Relaxed structures from a DFT study of the coincidence interface of Cu(111) with Ti-terminated TiN(111)

They can include metastable forms and reference structures, such as a clean host or a free molecule. Learned potentials proposed many of the starting structures, and made any amorphous part.

A periodic cell (Cu83N27Ti36), relaxed in r2SCAN with the first 30 atoms held:
146
Lattice="7.5849 4.3791 0 -7.5849 4.3791 0 0 0 24.2582" pbc="T T T"
Cu -1.695 2.94 1.091
Cu 3.362 2.94 1.091
Cu 0.834 7.319 1.091
Cu -0.501 0.865 1.163
Cu -4.088 2.943 1.163
Cu 0.969 2.943 1.163
Cu -5.552 5.01 1.163
Cu -0.495 5.01 1.163
Cu 4.561 5.01 1.163
Cu -3.029 5.244 1.163
Cu 2.027 5.244 1.163
Cu -1.56 7.322 1.163
N 0.834 1.48 21.999
N -1.695 2.94 21.957
N 3.362 2.94 21.957
N -4.223 4.399 22
N 0.834 4.399 22
N 5.89 4.399 22
N -1.695 5.859 21.999
N 3.362 5.859 21.999
N 0.834 7.319 21.957
Ti -2.522 1.507 23.142
Ti 2.535 1.507 23.142
Ti -0.041 2.94 23.142
Ti 5.016 2.94 23.142
Ti -2.522 4.372 23.142
Ti 2.535 4.372 23.142
Ti 0.006 5.886 23.142
Ti 2.488 7.319 23.142
Ti 0.006 8.751 23.142
Cu -2.93 2.198 3.237
Cu -0.413 2.249 3.234
Cu 2.128 2.199 3.236
Cu -6.772 4.402 3.239
Cu -4.216 4.409 3.243
Cu -1.718 4.402 3.237
Cu 0.841 4.41 3.24
Cu 3.34 4.404 3.237
Cu 5.9 4.409 3.24
Cu -2.943 6.628 3.235
Cu -0.401 6.577 3.237
Cu 2.114 6.629 3.239
Cu -1.673 1.498 5.303
Cu 0.851 1.499 5.3
Cu -5.474 3.692 5.314
Cu -2.948 3.683 5.309
Cu -0.418 3.693 5.301
Cu 2.111 3.687 5.304
Cu 4.64 3.693 5.3
Cu -4.204 5.878 5.308
Cu -1.681 5.877 5.297
Cu 0.854 5.878 5.31
Cu 3.378 5.879 5.304
Cu -0.417 8.062 5.308
Cu -0.404 0.776 7.365
Cu -4.202 2.967 7.383
Cu -1.67 2.964 7.365
Cu 0.857 2.973 7.365
Cu 3.384 2.974 7.364
Cu -5.463 5.158 7.378
Cu -2.94 5.154 7.369
Cu -0.413 5.156 7.368
Cu 2.122 5.162 7.374
Cu 4.655 5.157 7.369
Cu -1.674 7.342 7.366
Cu 0.858 7.346 7.379
Cu -0.397 2.237 9.422
Cu 2.128 2.249 9.428
Cu -2.934 2.25 9.436
Cu -6.703 4.431 9.447
Cu -1.668 4.429 9.43
Cu 0.865 4.444 9.438
Cu 3.4 4.445 9.432
Cu 5.933 4.428 9.436
Cu -2.934 6.616 9.423
Cu -0.396 6.63 9.435
Cu -4.207 4.426 9.464
Cu 2.125 6.642 9.462
Cu -1.683 1.522 11.489
Cu 0.882 1.518 11.471
Cu -2.924 3.725 11.499
Cu -0.389 3.674 11.486
Cu 2.159 3.733 11.493
Cu 4.68 3.677 11.484
Cu -4.211 5.901 11.481
Cu -1.649 5.896 11.481
Cu 0.861 5.928 11.497
Cu 3.385 5.929 11.49
Cu -0.327 8.105 11.499
Cu -0.419 0.885 13.541
Cu -5.48 4.986 13.46
Cu -0.441 5.036 13.541
Cu 4.604 5.043 13.539
Cu -2.963 5.263 13.541
Cu 2.088 5.263 13.549
Cu -4.05 2.95 13.572
Cu 1.011 2.939 13.56
Cu -1.654 2.955 13.638
Cu 3.406 2.953 13.633
Cu -1.525 7.348 13.556
Cu 0.869 7.327 13.654
Ti -2.523 1.506 15.839
Ti 2.524 1.499 15.802
Ti -0.044 2.936 15.838
Ti 5.012 2.933 15.837
Ti -2.528 4.367 15.834
Ti 2.53 4.363 15.837
Ti -0.001 5.886 15.839
Ti 2.485 7.309 15.839
Ti -0.001 8.744 15.832
N -0.85 1.468 16.993
N -3.394 2.936 16.995
N 1.664 2.931 16.989
N -5.909 4.403 16.983
N -0.852 4.406 16.992
N 4.206 4.404 16.99
N -3.386 5.846 16.985
N 1.677 5.844 16.993
N -0.867 7.316 16.996
Ti 0.832 1.475 18.211
Ti -1.699 2.938 18.224
Ti 3.358 2.934 18.218
Ti -4.229 4.397 18.21
Ti 0.83 4.397 18.215
Ti 5.886 4.396 18.216
Ti -1.699 5.855 18.215
Ti 3.358 5.855 18.216
Ti 0.83 7.315 18.223
N -0.011 0.018 19.488
N -2.539 1.478 19.489
N 2.517 1.477 19.486
N -5.068 2.938 19.488
N -0.011 2.937 19.487
N 5.044 2.937 19.487
N -2.541 4.397 19.487
N 2.517 4.396 19.487
N -0.012 5.856 19.488
Ti -0.85 1.474 20.759
Ti -3.386 2.939 20.758
Ti 1.67 2.938 20.758
Ti -5.907 4.403 20.759
Ti -0.85 4.403 20.76
Ti 4.206 4.403 20.759
Ti -3.379 5.853 20.757
Ti 1.678 5.853 20.759
Ti -0.858 7.318 20.758

A periodic cell (Cu85N27Ti36), relaxed in r2SCAN with the first 30 atoms held:
148
Lattice="7.5849 4.3791 0 -7.5849 4.3791 0 0 0 24.2582" pbc="T T T"
Cu -1.695 2.94 1.091
Cu 3.362 2.94 1.091
Cu 0.833 7.319 1.091
Cu -0.501 0.865 1.163
Cu -4.088 2.943 1.163
Cu 0.968 2.943 1.163
Cu -5.552 5.011 1.163
Cu -0.495 5.011 1.163
Cu 4.561 5.011 1.163
Cu -3.029 5.245 1.163
Cu 2.027 5.245 1.163
Cu -1.56 7.322 1.163
N 0.833 1.48 21.999
N -1.695 2.94 21.957
N 3.362 2.94 21.957
N -4.223 4.399 22
N 0.833 4.399 22
N 5.89 4.399 22
N -1.695 5.859 21.999
N 3.362 5.859 21.999
N 0.833 7.319 21.957
Ti -2.522 1.507 23.142
Ti 2.535 1.507 23.142
Ti -0.041 2.94 23.142
Ti 5.016 2.94 23.142
Ti -2.522 4.372 23.142
Ti 2.535 4.372 23.142
Ti 0.006 5.886 23.142
Ti 2.488 7.319 23.142
Ti 0.006 8.751 23.142
Cu -2.938 2.186 3.22
Cu -0.422 2.241 3.22
Cu 2.12 2.187 3.219
Cu -6.783 4.393 3.22
Cu -4.223 4.399 3.224
Cu -1.726 4.391 3.219
Cu 0.833 4.399 3.225
Cu 3.33 4.391 3.22
Cu 5.89 4.399 3.222
Cu -2.949 6.619 3.22
Cu -0.408 6.566 3.22
Cu 2.106 6.62 3.219
Cu -1.691 1.479 5.272
Cu 0.832 1.482 5.268
Cu -5.49 3.674 5.273
Cu -2.962 3.665 5.273
Cu -0.433 3.676 5.277
Cu 2.093 3.664 5.277
Cu 4.624 3.673 5.272
Cu -4.218 5.859 5.273
Cu -1.693 5.859 5.268
Cu 0.84 5.858 5.277
Cu 3.361 5.857 5.268
Cu -0.433 8.045 5.272
Cu -0.435 0.753 7.323
Cu -4.223 2.936 7.321
Cu -1.696 2.938 7.321
Cu 0.829 2.942 7.332
Cu 3.363 2.939 7.321
Cu -5.491 5.131 7.321
Cu -2.956 5.132 7.321
Cu -0.427 5.132 7.332
Cu 2.098 5.125 7.332
Cu 4.625 5.124 7.323
Cu -1.69 7.321 7.323
Cu 0.833 7.32 7.321
Cu -2.955 2.192 9.368
Cu -0.438 2.206 9.384
Cu 2.102 2.221 9.367
Cu -6.769 4.405 9.368
Cu -4.223 4.399 9.355
Cu -1.688 4.391 9.367
Cu 0.833 4.399 9.404
Cu 3.368 4.395 9.384
Cu 5.89 4.399 9.392
Cu -2.945 6.601 9.368
Cu -0.43 6.597 9.384
Cu 2.086 6.587 9.367
Cu 0.878 1.499 11.405
Cu -2.955 3.622 11.374
Cu -5.53 3.69 11.374
Cu -1.7 5.811 11.405
Cu -4.184 5.886 11.374
Cu 3.323 5.888 11.405
Cu -1.683 1.451 11.482
Cu -0.412 3.605 11.458
Cu 2.144 3.718 11.458
Cu 4.645 3.695 11.482
Cu 0.768 5.875 11.458
Cu -0.462 8.053 11.482
Cu -4.42 3.025 13.42
Cu -2.935 4.916 13.42
Cu -5.315 5.257 13.42
Cu -2.143 2.578 13.611
Cu 3.899 2.732 13.611
Cu 0.744 7.888 13.611
Cu -0.006 1.585 13.654
Cu 1.619 3.256 13.737
Cu -0.549 4.291 13.737
Cu 5.89 4.399 13.665
Cu 3.69 5.079 13.654
Cu 1.431 5.651 13.737
Cu -1.184 6.534 13.654
Ti 2.518 1.507 15.833
Ti -2.513 4.387 15.833
Ti 2.496 7.304 15.833
Ti -0.024 0.022 15.856
Ti -2.531 1.466 15.856
Ti -0.017 2.937 15.878
Ti 5.056 2.952 15.856
Ti 2.525 4.394 15.878
Ti -0.008 5.867 15.878
N -0.857 1.477 17.023
N -3.386 2.938 16.986
N 1.675 2.937 17.023
N -5.908 4.405 16.986
N -0.854 4.402 17.023
N 4.209 4.397 17.023
N -3.376 5.855 16.986
N 1.679 5.859 17.023
N -0.852 7.324 17.023
Ti 0.837 1.479 18.229
Ti -1.702 2.942 18.235
Ti 3.363 2.932 18.235
Ti -4.223 4.399 18.207
Ti 0.833 4.399 18.236
Ti 5.89 4.399 18.238
Ti -1.698 5.856 18.229
Ti 3.361 5.863 18.229
Ti 0.839 7.324 18.235
N -0.008 0.02 19.501
N -2.538 1.482 19.501
N 2.521 1.476 19.494
N -5.064 2.943 19.494
N -0.011 2.938 19.499
N 5.046 2.938 19.501
N -2.542 4.399 19.494
N 2.522 4.399 19.499
N -0.01 5.862 19.499
Ti -0.849 1.475 20.766
Ti -3.387 2.941 20.763
Ti 1.671 2.939 20.765
Ti -5.905 4.404 20.763
Ti -0.85 4.404 20.765
Ti 4.207 4.404 20.766
Ti -3.378 5.853 20.763
Ti 1.679 5.855 20.765
Ti -0.858 7.318 20.766

A slab (Cu84N27Ti36), relaxed in r2SCAN with the first 30 atoms held:
147
Lattice="7.5849 4.3791 0 -7.5849 4.3791 0 0 0 35.0607" pbc="T T F"
N -1.695 2.94 12.617
N 3.361 2.94 12.617
N 0.833 7.319 12.617
N 0.833 1.48 12.66
N -4.224 4.399 12.66
N 0.833 4.399 12.66
N 5.89 4.399 12.66
N -1.695 5.859 12.66
N 3.361 5.859 12.66
Ti -2.522 1.507 13.802
Ti 2.534 1.507 13.802
Ti -0.041 2.94 13.802
Ti 5.015 2.94 13.802
Ti -2.522 4.372 13.802
Ti 2.534 4.372 13.802
Ti 0.006 5.886 13.802
Ti 2.487 7.319 13.802
Ti 0.006 8.751 13.802
Cu -1.695 2.94 16.009
Cu 3.361 2.94 16.009
Cu 0.833 7.319 16.009
Cu -0.502 0.865 16.082
Cu -4.089 2.943 16.082
Cu 0.968 2.943 16.082
Cu -5.552 5.011 16.082
Cu -0.496 5.011 16.082
Cu 4.561 5.011 16.082
Cu -3.03 5.245 16.082
Cu 2.027 5.245 16.082
Cu -1.56 7.322 16.082
Ti -0.01 0.02 6.507
Ti -2.538 1.48 6.507
Ti 2.519 1.48 6.507
Ti -5.066 2.94 6.507
Ti -0.01 2.94 6.507
Ti 5.047 2.94 6.507
Ti -2.538 4.399 6.507
Ti 2.519 4.399 6.507
Ti -0.01 5.859 6.507
N -0.853 1.48 7.654
N -3.381 2.94 7.654
N 1.676 2.94 7.654
N -5.909 4.399 7.654
N -0.853 4.399 7.654
N 4.204 4.399 7.654
N -3.381 5.859 7.654
N 1.676 5.859 7.654
N -0.852 7.319 7.654
Ti 0.833 1.48 8.875
Ti -1.695 2.94 8.878
Ti 3.361 2.94 8.878
Ti -4.224 4.399 8.874
Ti 0.833 4.399 8.874
Ti 5.89 4.399 8.874
Ti -1.695 5.859 8.875
Ti 3.361 5.859 8.875
Ti 0.833 7.319 8.878
N -0.009 0.02 10.152
N -2.538 1.481 10.152
N 2.519 1.481 10.152
N -5.067 2.94 10.152
N -0.01 2.94 10.152
N 5.046 2.94 10.152
N -2.538 4.399 10.152
N 2.519 4.399 10.152
N -0.009 5.86 10.152
Ti -0.85 1.476 11.424
Ti -3.386 2.94 11.424
Ti 1.671 2.94 11.424
Ti -5.907 4.404 11.424
Ti -0.85 4.404 11.424
Ti 4.207 4.404 11.424
Ti -3.379 5.855 11.424
Ti 1.678 5.855 11.424
Ti -0.857 7.319 11.424
Cu -2.938 2.187 18.151
Cu -0.422 2.24 18.151
Cu 2.119 2.187 18.151
Cu -6.782 4.392 18.151
Cu -4.224 4.399 18.155
Cu -1.726 4.392 18.151
Cu 0.833 4.399 18.155
Cu 3.331 4.392 18.151
Cu 5.89 4.399 18.155
Cu -2.951 6.619 18.151
Cu -0.41 6.566 18.151
Cu 2.106 6.619 18.151
Cu -1.69 1.48 20.215
Cu 0.833 1.48 20.207
Cu -5.49 3.675 20.215
Cu -2.963 3.665 20.215
Cu -0.433 3.675 20.215
Cu 2.094 3.665 20.215
Cu 4.623 3.675 20.215
Cu -4.218 5.859 20.215
Cu -1.695 5.859 20.207
Cu 0.838 5.859 20.215
Cu 3.361 5.859 20.207
Cu -0.434 8.044 20.215
Cu -0.43 0.75 22.275
Cu -4.224 2.939 22.275
Cu -1.695 2.94 22.275
Cu 0.832 2.939 22.275
Cu 3.361 2.94 22.275
Cu -5.488 5.131 22.275
Cu -2.958 5.129 22.275
Cu -0.432 5.131 22.275
Cu 2.098 5.129 22.275
Cu 4.625 5.131 22.275
Cu -1.696 7.318 22.275
Cu 0.833 7.319 22.275
Cu -2.96 2.21 24.336
Cu -0.431 2.21 24.336
Cu 2.097 2.21 24.336
Cu -6.751 4.399 24.336
Cu -4.224 4.399 24.336
Cu -1.695 4.399 24.336
Cu 0.833 4.399 24.336
Cu 3.362 4.399 24.336
Cu 5.89 4.399 24.336
Cu -2.96 6.589 24.336
Cu -0.431 6.589 24.336
Cu 2.097 6.589 24.336
Cu -1.696 1.48 26.393
Cu 0.833 1.48 26.393
Cu -5.488 3.669 26.393
Cu -2.959 3.67 26.393
Cu -0.431 3.669 26.393
Cu 2.097 3.67 26.393
Cu 4.626 3.669 26.393
Cu -4.224 5.859 26.393
Cu -1.695 5.859 26.393
Cu 0.832 5.859 26.393
Cu 3.361 5.859 26.393
Cu -0.431 8.049 26.393
Cu -0.431 0.75 28.433
Cu -4.224 2.94 28.433
Cu -1.695 2.94 28.432
Cu 0.833 2.94 28.433
Cu 3.361 2.94 28.432
Cu -5.487 5.129 28.433
Cu -2.959 5.129 28.433
Cu -0.431 5.129 28.433
Cu 2.097 5.129 28.433
Cu 4.626 5.129 28.433
Cu -1.696 7.319 28.433
Cu 0.833 7.319 28.432

A slab (Cu84N27Ti36, net moment 5.7 μB), relaxed in r2SCAN with the first 30 atoms held:
147
Lattice="7.5849 4.3791 0 -7.5849 4.3791 0 0 0 35.0607" pbc="T T F"
N -1.696 2.94 12.617
N 3.361 2.94 12.617
N 0.833 7.319 12.617
N 0.833 1.48 12.66
N -4.224 4.399 12.66
N 0.833 4.399 12.66
N 5.889 4.399 12.66
N -1.696 5.859 12.66
N 3.361 5.859 12.66
Ti -2.523 1.507 13.802
Ti 2.534 1.507 13.802
Ti -0.041 2.94 13.802
Ti 5.015 2.94 13.802
Ti -2.523 4.372 13.802
Ti 2.534 4.372 13.802
Ti 0.006 5.886 13.802
Ti 2.487 7.319 13.802
Ti 0.006 8.751 13.802
Cu -1.696 2.94 16.009
Cu 3.361 2.94 16.009
Cu 0.833 7.319 16.009
Cu -0.502 0.865 16.082
Cu -4.089 2.943 16.082
Cu 0.968 2.943 16.082
Cu -5.553 5.011 16.082
Cu -0.496 5.011 16.082
Cu 4.561 5.011 16.082
Cu -3.03 5.245 16.082
Cu 2.026 5.245 16.082
Cu -1.56 7.322 16.082
Ti -0.01 0.02 6.5
Ti -2.538 1.48 6.5
Ti 2.518 1.48 6.5
Ti -5.067 2.94 6.5
Ti -0.01 2.94 6.5
Ti 5.046 2.94 6.5
Ti -2.538 4.399 6.5
Ti 2.518 4.399 6.5
Ti -0.01 5.859 6.5
N -0.853 1.48 7.652
N -3.381 2.94 7.652
N 1.676 2.94 7.652
N -5.91 4.399 7.652
N -0.853 4.399 7.652
N 4.204 4.399 7.652
N -3.381 5.86 7.652
N 1.676 5.86 7.652
N -0.852 7.319 7.652
Ti 0.833 1.48 8.876
Ti -1.696 2.94 8.88
Ti 3.361 2.94 8.88
Ti -4.224 4.399 8.875
Ti 0.833 4.399 8.875
Ti 5.889 4.399 8.875
Ti -1.696 5.859 8.876
Ti 3.361 5.859 8.876
Ti 0.833 7.319 8.88
N -0.01 0.02 10.148
N -2.538 1.481 10.148
N 2.519 1.481 10.148
N -5.067 2.94 10.148
N -0.011 2.94 10.148
N 5.046 2.94 10.148
N -2.538 4.399 10.148
N 2.519 4.399 10.148
N -0.01 5.86 10.148
Ti -0.85 1.476 11.424
Ti -3.386 2.94 11.424
Ti 1.67 2.94 11.424
Ti -5.907 4.404 11.424
Ti -0.85 4.404 11.424
Ti 4.206 4.404 11.424
Ti -3.379 5.855 11.424
Ti 1.678 5.855 11.424
Ti -0.858 7.319 11.424
Cu -2.938 2.187 18.151
Cu -0.423 2.24 18.151
Cu 2.118 2.187 18.151
Cu -6.782 4.392 18.151
Cu -4.224 4.399 18.155
Cu -1.726 4.392 18.151
Cu 0.833 4.399 18.155
Cu 3.331 4.392 18.151
Cu 5.889 4.399 18.155
Cu -2.951 6.619 18.151
Cu -0.41 6.566 18.151
Cu 2.106 6.619 18.151
Cu -1.69 1.48 20.215
Cu 0.833 1.48 20.207
Cu -5.49 3.675 20.215
Cu -2.963 3.665 20.215
Cu -0.434 3.675 20.215
Cu 2.094 3.665 20.215
Cu 4.623 3.675 20.215
Cu -4.218 5.859 20.215
Cu -1.696 5.859 20.207
Cu 0.838 5.859 20.215
Cu 3.361 5.859 20.207
Cu -0.434 8.044 20.215
Cu -0.43 0.75 22.275
Cu -4.225 2.939 22.275
Cu -1.696 2.94 22.275
Cu 0.832 2.939 22.275
Cu 3.361 2.94 22.275
Cu -5.488 5.131 22.275
Cu -2.958 5.129 22.275
Cu -0.432 5.131 22.275
Cu 2.098 5.129 22.275
Cu 4.625 5.131 22.275
Cu -1.696 7.318 22.275
Cu 0.833 7.319 22.275
Cu -2.96 2.21 24.336
Cu -0.432 2.21 24.336
Cu 2.097 2.21 24.336
Cu -6.752 4.399 24.336
Cu -4.224 4.399 24.336
Cu -1.695 4.399 24.336
Cu 0.833 4.399 24.336
Cu 3.362 4.399 24.336
Cu 5.889 4.399 24.336
Cu -2.96 6.589 24.336
Cu -0.432 6.589 24.336
Cu 2.097 6.589 24.336
Cu -1.696 1.48 26.393
Cu 0.833 1.48 26.393
Cu -5.488 3.669 26.393
Cu -2.959 3.67 26.393
Cu -0.431 3.669 26.393
Cu 2.097 3.67 26.393
Cu 4.625 3.669 26.393
Cu -4.224 5.859 26.393
Cu -1.696 5.859 26.393
Cu 0.832 5.859 26.393
Cu 3.361 5.859 26.393
Cu -0.431 8.049 26.393
Cu -0.431 0.75 28.433
Cu -4.224 2.94 28.433
Cu -1.696 2.94 28.432
Cu 0.833 2.94 28.433
Cu 3.361 2.94 28.432
Cu -5.488 5.129 28.433
Cu -2.96 5.129 28.433
Cu -0.431 5.129 28.433
Cu 2.097 5.129 28.433
Cu 4.625 5.129 28.433
Cu -1.696 7.319 28.433
Cu 0.833 7.319 28.432

A slab (Cu84N27Ti36), relaxed in r2SCAN with the first 30 atoms held:
147
Lattice="7.5849 4.3791 0 -7.5849 4.3791 0 0 0 35.1917" pbc="T T F"
N 0.834 1.48 14.947
N -1.695 2.94 14.905
N 3.362 2.94 14.905
N -4.223 4.399 14.948
N 0.834 4.399 14.948
N 5.89 4.399 14.948
N -1.695 5.859 14.947
N 3.362 5.859 14.947
N 0.834 7.319 14.905
Ti -2.522 1.507 16.09
Ti 2.535 1.507 16.09
Ti -0.041 2.94 16.09
Ti 5.016 2.94 16.09
Ti -2.522 4.372 16.09
Ti 2.535 4.372 16.09
Ti 0.006 5.886 16.09
Ti 2.488 7.319 16.09
Ti 0.006 8.751 16.09
Cu -1.695 2.94 18.297
Cu 3.362 2.94 18.297
Cu 0.834 7.319 18.297
Cu -0.501 0.865 18.369
Cu -4.088 2.943 18.369
Cu 0.969 2.943 18.369
Cu -5.552 5.01 18.369
Cu -0.495 5.01 18.369
Cu 4.561 5.01 18.369
Cu -3.029 5.244 18.369
Cu 2.027 5.244 18.369
Cu -1.56 7.322 18.369
Cu -5.068 2.941 6.235
Cu -0.011 2.941 6.235
Cu 5.045 2.941 6.235
Cu -1.28 0.742 6.64
Cu 1.248 0.76 6.64
Cu -2.529 2.94 6.639
Cu 2.528 2.94 6.639
Cu -3.808 5.121 6.64
Cu -1.28 5.139 6.64
Cu 1.248 5.121 6.64
Cu 3.776 5.139 6.64
Cu -0.001 7.319 6.639
Ti -5.067 2.939 8.683
Ti -0.01 2.939 8.683
Ti 5.046 2.939 8.683
Ti -0.01 0.02 8.823
Ti -2.538 1.48 8.823
Ti 2.518 1.48 8.823
Ti -2.538 4.399 8.823
Ti 2.518 4.399 8.823
Ti -0.01 5.859 8.823
N -0.848 1.489 9.944
N -3.391 2.94 9.944
N 1.666 2.94 9.944
N -5.904 4.39 9.944
N -0.848 4.39 9.944
N 4.209 4.39 9.944
N -3.376 5.868 9.944
N 1.681 5.868 9.944
N -0.862 7.319 9.944
Ti 0.828 1.489 11.164
Ti -1.685 2.94 11.169
Ti 3.372 2.94 11.169
Ti -4.229 4.39 11.164
Ti 0.828 4.39 11.164
Ti 5.884 4.39 11.164
Ti -1.701 5.868 11.164
Ti 3.356 5.868 11.164
Ti 0.844 7.319 11.169
N -0.009 0.019 12.437
N -2.537 1.48 12.437
N 2.519 1.48 12.437
N -5.067 2.94 12.437
N -0.01 2.94 12.437
N 5.046 2.94 12.437
N -2.538 4.399 12.437
N 2.519 4.399 12.437
N -0.009 5.86 12.437
Ti -0.849 1.476 13.708
Ti -3.386 2.94 13.708
Ti 1.67 2.94 13.708
Ti -5.906 4.403 13.708
Ti -0.849 4.403 13.708
Ti 4.208 4.403 13.708
Ti -3.377 5.855 13.708
Ti 1.679 5.855 13.708
Ti -0.858 7.319 13.708
Cu -2.937 2.188 20.438
Cu -0.423 2.239 20.437
Cu 2.119 2.188 20.438
Cu -6.781 4.391 20.438
Cu -4.223 4.399 20.442
Cu -1.724 4.391 20.438
Cu 0.833 4.399 20.442
Cu 3.332 4.391 20.438
Cu 5.89 4.399 20.442
Cu -2.951 6.619 20.437
Cu -0.409 6.567 20.438
Cu 2.105 6.619 20.437
Cu -1.69 1.479 22.505
Cu 0.833 1.48 22.497
Cu -5.489 3.674 22.505
Cu -2.962 3.666 22.505
Cu -0.433 3.674 22.505
Cu 2.095 3.666 22.505
Cu 4.624 3.674 22.505
Cu -4.218 5.859 22.505
Cu -1.695 5.859 22.497
Cu 0.838 5.859 22.505
Cu 3.362 5.859 22.497
Cu -0.433 8.045 22.505
Cu -0.43 0.751 24.563
Cu -4.223 2.939 24.563
Cu -1.695 2.94 24.563
Cu 0.833 2.939 24.563
Cu 3.362 2.94 24.563
Cu -5.488 5.13 24.563
Cu -2.958 5.13 24.563
Cu -0.432 5.13 24.563
Cu 2.099 5.13 24.563
Cu 4.625 5.13 24.563
Cu -1.695 7.318 24.563
Cu 0.833 7.319 24.563
Cu -2.959 2.21 26.62
Cu -0.431 2.21 26.62
Cu 2.097 2.21 26.62
Cu -6.751 4.399 26.62
Cu -4.223 4.399 26.62
Cu -1.695 4.399 26.62
Cu 0.833 4.399 26.62
Cu 3.362 4.399 26.62
Cu 5.89 4.399 26.62
Cu -2.959 6.589 26.62
Cu -0.431 6.589 26.62
Cu 2.097 6.589 26.62
Cu -1.695 1.481 28.661
Cu 0.833 1.48 28.661
Cu -5.487 3.669 28.661
Cu -2.958 3.67 28.661
Cu -0.431 3.669 28.661
Cu 2.098 3.67 28.661
Cu 4.626 3.669 28.661
Cu -4.224 5.86 28.661
Cu -1.695 5.859 28.661
Cu 0.833 5.86 28.661
Cu 3.362 5.859 28.661
Cu -0.43 8.049 28.661
